Relaxed structures from a DFT study of Sc in place of Al at the 180° domain wall on (10-10) in wurtzite AlN

They can include metastable forms and reference structures, such as a clean host or a free molecule. Learned potentials proposed many of the starting structures, and made any amorphous part.

The defect with the wall at one place (Al107N108Sc), relaxed in r2SCAN+rVV10:
216
Lattice="9.6921 0 0 0 9.6836 0 0.0002 1.6141 25.2301" pbc="T T T"
N 2.705 2.331 0.967
Al 4.639 2.331 0.974
N 7.55 2.331 0.966
Al 9.485 2.331 0.972
N 2.705 5.56 0.967
Al 4.639 5.56 0.974
N 7.55 5.56 0.966
Al 9.485 5.56 0.972
N 2.704 8.787 0.968
Al 4.639 8.787 0.975
N 7.55 8.787 0.967
Al 9.485 8.787 0.974
N 0.296 0.718 1.883
Al 2.197 0.718 1.874
N 5.142 0.718 1.885
Al 7.043 0.718 1.875
N 0.296 3.946 1.88
Al 2.197 3.946 1.873
N 5.142 3.946 1.883
Al 7.042 3.946 1.873
N 0.296 7.173 1.883
Al 2.197 7.173 1.875
N 5.142 7.173 1.885
Al 7.043 7.174 1.875
N 2.714 0.718 3.743
Al 4.618 0.718 3.748
N 7.56 0.718 3.743
Al 9.464 0.719 3.745
N 2.715 3.946 3.739
Al 4.618 3.946 3.746
N 7.559 3.946 3.74
Al 9.463 3.946 3.74
N 2.714 7.173 3.743
Al 4.618 7.173 3.748
N 7.56 7.173 3.743
Al 9.464 7.173 3.745
N 0.291 2.336 4.664
Al 2.198 2.334 4.668
N 5.137 2.333 4.672
Al 7.042 2.333 4.669
N 0.291 5.556 4.664
Al 2.198 5.557 4.668
N 5.137 5.559 4.672
Al 7.042 5.558 4.669
N 0.291 8.787 4.667
Al 2.197 8.788 4.67
N 5.137 8.787 4.674
Al 7.043 8.787 4.671
N 2.716 2.336 6.53
Al 4.62 2.334 6.535
N 7.557 2.335 6.532
Al 9.463 2.34 6.523
N 2.716 5.555 6.53
Al 4.62 5.557 6.535
N 7.557 5.556 6.532
Al 9.463 5.552 6.523
N 2.711 8.787 6.535
Al 4.617 8.787 6.537
N 7.56 8.787 6.534
Al 9.467 8.787 6.527
N 0.289 0.733 7.435
N 0.289 7.158 7.435
Al 2.195 0.725 7.456
N 5.136 0.719 7.464
Al 7.04 0.719 7.46
N 0.289 3.946 7.465
Al 2.196 3.946 7.465
N 5.136 3.946 7.471
Al 7.041 3.946 7.467
Al 2.195 7.166 7.456
N 5.136 7.172 7.464
Al 7.04 7.172 7.46
N 2.722 0.734 9.318
Al 4.622 0.728 9.328
N 7.551 0.719 9.326
Al 9.461 0.728 9.287
N 2.709 3.946 9.332
Al 4.617 3.946 9.335
N 7.561 3.946 9.332
Al 9.467 3.946 9.333
N 2.722 7.157 9.318
Al 4.622 7.163 9.328
N 7.551 7.173 9.326
Al 9.461 7.163 9.287
N 0.326 8.787 10.091
Al 2.213 8.787 10.202
N 0.284 2.327 10.27
Al 2.191 2.333 10.262
N 5.139 2.335 10.268
Al 7.042 2.333 10.26
N 0.284 5.565 10.27
Al 2.191 5.558 10.262
N 5.139 5.557 10.268
Al 7.042 5.559 10.26
N 5.106 8.787 10.266
Al 7.02 8.787 10.256
N 2.727 2.347 12.125
Al 4.621 2.342 12.138
N 7.551 2.331 12.131
N 2.727 5.544 12.125
Al 4.621 5.549 12.138
N 7.551 5.56 12.131
N 2.635 8.787 12.132
Al 4.587 8.788 12.141
N 7.492 8.787 12.129
Sc 9.592 8.787 12.143
Al 9.457 2.361 12.155
Al 9.457 5.531 12.155
Al 2.209 3.946 13.049
Al 7.03 7.171 13.049
Al 7.03 10.404 13.049
N 0.319 0.86 13.147
N 0.275 3.946 13.062
N 5.129 3.946 13.062
Al 7.057 3.946 13.051
N 0.319 7.031 13.147
Al 2.242 7.126 13.084
N 5.085 7.172 13.063
Al 2.242 10.449 13.084
N 5.085 10.403 13.063
Al 0.376 3.946 15.002
N 2.312 3.946 14.989
Al 5.232 3.946 14.998
N 7.166 3.946 14.986
Al 0.406 7.144 15.038
N 2.343 7.171 15.019
Al 5.212 7.171 15.005
N 7.148 7.171 14.983
Al 0.406 10.431 15.038
N 2.343 10.404 15.019
Al 5.212 10.404 15.005
N 7.148 10.404 14.983
Al 2.83 2.342 15.915
N 4.728 2.339 15.918
Al 7.667 2.331 15.902
N 9.569 2.344 15.939
Al 2.83 5.55 15.915
N 9.569 5.548 15.94
N 4.728 5.552 15.918
Al 7.667 5.56 15.902
Al 2.834 8.787 15.921
N 4.731 8.787 15.92
Al 7.668 8.787 15.889
N 9.576 8.787 15.909
Al 0.401 2.338 17.792
N 2.307 2.336 17.781
Al 5.25 2.333 17.782
N 7.151 2.332 17.773
Al 0.401 5.553 17.792
N 2.307 5.556 17.781
Al 5.25 5.558 17.782
N 7.151 5.559 17.773
Al 0.4 8.787 17.781
N 2.304 8.787 17.781
Al 5.254 8.787 17.78
N 7.157 8.787 17.767
Al 2.825 3.946 18.71
N 4.73 3.946 18.709
Al 7.667 3.946 18.703
N 9.573 3.946 18.718
Al 2.823 7.173 18.705
N 4.73 7.174 18.704
Al 7.669 7.173 18.7
N 9.575 7.173 18.707
Al 2.823 10.402 18.705
N 4.73 10.401 18.704
Al 7.669 10.402 18.7
N 9.575 10.402 18.707
Al 0.399 3.946 20.576
N 2.305 3.946 20.571
Al 5.246 3.946 20.571
N 7.151 3.946 20.567
Al 0.399 7.174 20.57
N 2.305 7.173 20.568
Al 5.245 7.174 20.568
N 7.152 7.174 20.564
Al 0.399 10.401 20.57
N 2.306 10.402 20.568
Al 5.246 10.402 20.568
N 7.152 10.401 20.564
Al 2.825 2.331 21.493
N 4.728 2.331 21.497
Al 7.67 2.331 21.491
N 9.574 2.331 21.499
Al 2.825 5.56 21.493
N 4.728 5.56 21.497
Al 7.67 5.56 21.491
N 9.574 5.561 21.499
Al 2.825 8.788 21.491
N 4.728 8.788 21.496
Al 7.67 8.788 21.49
N 9.574 8.788 21.497
Al 0.399 2.331 23.365
N 2.301 2.331 23.355
Al 5.245 2.331 23.364
N 7.146 2.331 23.354
Al 0.399 5.56 23.365
N 2.301 5.56 23.355
Al 5.245 5.56 23.364
N 7.146 5.56 23.354
Al 0.399 8.788 23.364
N 2.301 8.788 23.354
Al 5.245 8.788 23.364
N 7.147 8.788 23.353
Al 2.804 3.946 24.265
N 4.738 3.946 24.271
Al 7.649 3.946 24.263
N 9.584 3.946 24.27
Al 2.804 7.174 24.265
N 4.739 7.174 24.271
Al 7.649 7.174 24.263
N 9.584 7.174 24.271
Al 2.804 10.401 24.265
N 4.738 10.401 24.272
Al 7.649 10.401 24.264
N 9.584 10.401 24.272

The defect with the wall at one place (Al107N108Sc), relaxed in r2SCAN+rVV10:
216
Lattice="9.6921 0 0 0 9.6836 0 0.0002 1.6141 25.2301" pbc="T T T"
N 2.705 2.331 0.967
Al 4.639 2.332 0.974
N 7.55 2.332 0.966
Al 9.485 2.331 0.972
N 2.705 5.56 0.967
Al 4.639 5.56 0.974
N 7.55 5.56 0.966
Al 9.485 5.56 0.973
N 2.705 8.787 0.968
Al 4.639 8.787 0.975
N 7.55 8.787 0.967
Al 9.485 8.787 0.974
N 0.296 0.718 1.883
Al 2.198 0.718 1.875
N 5.142 0.718 1.885
Al 7.043 0.718 1.875
N 0.296 3.946 1.88
Al 2.198 3.946 1.873
N 5.142 3.946 1.883
Al 7.043 3.946 1.873
N 0.296 7.173 1.883
Al 2.198 7.173 1.875
N 5.142 7.174 1.885
Al 7.043 7.174 1.875
N 2.715 0.718 3.743
Al 4.619 0.718 3.748
N 7.561 0.718 3.743
Al 9.465 0.719 3.745
N 2.716 3.946 3.739
Al 4.619 3.946 3.746
N 7.56 3.946 3.74
Al 9.464 3.946 3.74
N 2.715 7.173 3.743
Al 4.619 7.173 3.748
N 7.561 7.173 3.743
Al 9.465 7.173 3.745
N 0.292 2.336 4.665
Al 2.199 2.334 4.668
N 5.138 2.333 4.672
Al 7.044 2.333 4.67
N 0.292 5.555 4.665
Al 2.199 5.557 4.668
N 5.138 5.559 4.673
Al 7.044 5.558 4.67
N 0.293 8.787 4.667
Al 2.199 8.787 4.67
N 5.138 8.787 4.674
Al 7.045 8.788 4.671
N 2.718 2.336 6.53
Al 4.622 2.334 6.535
N 7.558 2.335 6.533
Al 9.464 2.34 6.523
N 2.718 5.555 6.53
Al 4.622 5.557 6.535
N 7.559 5.556 6.533
Al 9.464 5.552 6.523
N 2.713 8.787 6.536
Al 4.619 8.787 6.537
N 7.562 8.787 6.535
Al 9.469 8.787 6.527
N 0.292 0.734 7.435
N 0.292 7.158 7.435
Al 2.198 0.725 7.456
N 5.139 0.719 7.464
Al 7.042 0.719 7.461
N 0.292 3.946 7.466
Al 2.199 3.946 7.466
N 5.138 3.946 7.471
Al 7.044 3.946 7.469
Al 2.198 7.166 7.456
N 5.139 7.173 7.464
Al 7.042 7.173 7.461
N 2.726 0.735 9.318
Al 4.625 0.728 9.327
N 7.553 0.719 9.327
Al 9.463 0.729 9.285
N 2.712 3.946 9.332
Al 4.62 3.946 9.334
N 7.564 3.946 9.333
Al 9.469 3.946 9.333
N 2.726 7.157 9.318
Al 4.625 7.164 9.327
N 7.553 7.173 9.327
Al 9.463 7.163 9.286
N 0.33 8.787 10.088
Al 2.219 8.787 10.203
N 0.287 2.327 10.271
Al 2.197 2.333 10.266
N 5.142 2.335 10.268
Al 7.046 2.333 10.266
N 0.287 5.565 10.271
Al 2.197 5.558 10.266
N 5.142 5.557 10.268
Al 7.047 5.558 10.266
N 5.109 8.787 10.266
Al 7.025 8.787 10.261
N 2.727 2.346 12.127
Al 4.626 2.34 12.133
N 7.551 2.332 12.136
N 2.727 5.545 12.127
Al 4.626 5.551 12.133
N 7.551 5.559 12.136
N 2.631 8.787 12.133
Al 4.594 8.787 12.137
N 7.497 8.787 12.133
Sc 9.601 8.787 12.133
Al 9.461 2.361 12.151
Al 9.462 5.53 12.151
N 0.29 3.946 13.078
Al 2.194 3.946 13.066
N 5.138 3.946 13.076
Al 7.038 3.946 13.071
Al 2.218 7.124 13.098
N 5.108 7.173 13.074
Al 7.021 7.172 13.068
N 5.108 10.402 13.074
Al 7.021 10.403 13.068
Al 2.218 10.451 13.098
N 0.33 0.861 13.164
N 0.33 7.03 13.164
N 2.713 3.946 14.936
Al 4.617 3.946 14.946
N 7.566 3.946 14.934
N 7.557 7.169 14.936
N 7.556 10.406 14.936
Al 9.469 3.946 14.955
Al 9.462 7.143 14.98
N 2.728 7.169 14.957
Al 4.623 7.172 14.958
N 2.728 10.406 14.957
Al 4.623 10.403 14.958
Al 9.462 10.432 14.98
Al 7.065 8.787 15.85
N 0.277 2.347 15.893
Al 2.213 2.336 15.864
N 5.127 2.336 15.86
Al 7.059 2.337 15.853
N 0.277 5.544 15.893
Al 2.212 5.555 15.864
N 5.127 5.555 15.86
Al 7.059 5.555 15.853
N 0.275 8.787 15.859
Al 2.213 8.787 15.855
N 5.133 8.787 15.859
Al 0.382 2.338 17.813
N 2.318 2.334 17.797
Al 5.225 2.333 17.796
N 7.16 2.333 17.788
Al 0.382 5.554 17.813
N 2.318 5.557 17.797
Al 5.225 5.559 17.796
N 7.16 5.559 17.788
Al 0.378 8.787 17.798
N 2.312 8.788 17.788
Al 5.23 8.788 17.794
N 7.165 8.788 17.785
Al 2.825 3.946 18.704
N 4.725 3.946 18.71
Al 7.666 3.946 18.699
N 9.567 3.946 18.723
Al 2.823 7.175 18.697
N 4.724 7.175 18.706
Al 7.668 7.173 18.696
N 9.569 7.173 18.711
Al 2.823 10.4 18.697
N 4.724 10.4 18.705
Al 7.668 10.402 18.696
N 9.569 10.402 18.711
Al 0.4 3.946 20.581
N 2.304 3.946 20.57
Al 5.246 3.946 20.574
N 7.149 3.946 20.568
Al 0.399 7.174 20.575
N 2.304 7.174 20.566
Al 5.246 7.174 20.571
N 7.15 7.174 20.564
Al 0.399 10.401 20.574
N 2.304 10.401 20.566
Al 5.246 10.401 20.571
N 7.15 10.402 20.564
Al 2.823 2.331 21.491
N 4.727 2.331 21.496
Al 7.668 2.331 21.49
N 9.573 2.33 21.499
Al 2.823 5.561 21.491
N 4.727 5.561 21.496
Al 7.668 5.56 21.49
N 9.573 5.561 21.499
Al 2.823 8.788 21.49
N 4.727 8.788 21.495
Al 7.668 8.788 21.488
N 9.572 8.788 21.497
Al 0.399 2.331 23.366
N 2.3 2.331 23.355
Al 5.245 2.332 23.365
N 7.146 2.332 23.354
Al 0.399 5.561 23.366
N 2.3 5.56 23.355
Al 5.245 5.56 23.364
N 7.146 5.56 23.354
Al 0.399 8.788 23.365
N 2.3 8.788 23.354
Al 5.245 8.788 23.364
N 7.146 8.788 23.353
Al 2.803 3.946 24.264
N 4.738 3.946 24.271
Al 7.649 3.946 24.263
N 9.583 3.946 24.271
Al 2.803 7.174 24.264
N 4.738 7.174 24.271
Al 7.649 7.174 24.263
N 9.583 7.174 24.271
Al 2.803 10.401 24.265
N 4.738 10.401 24.272
Al 7.648 10.401 24.264
N 9.583 10.401 24.272
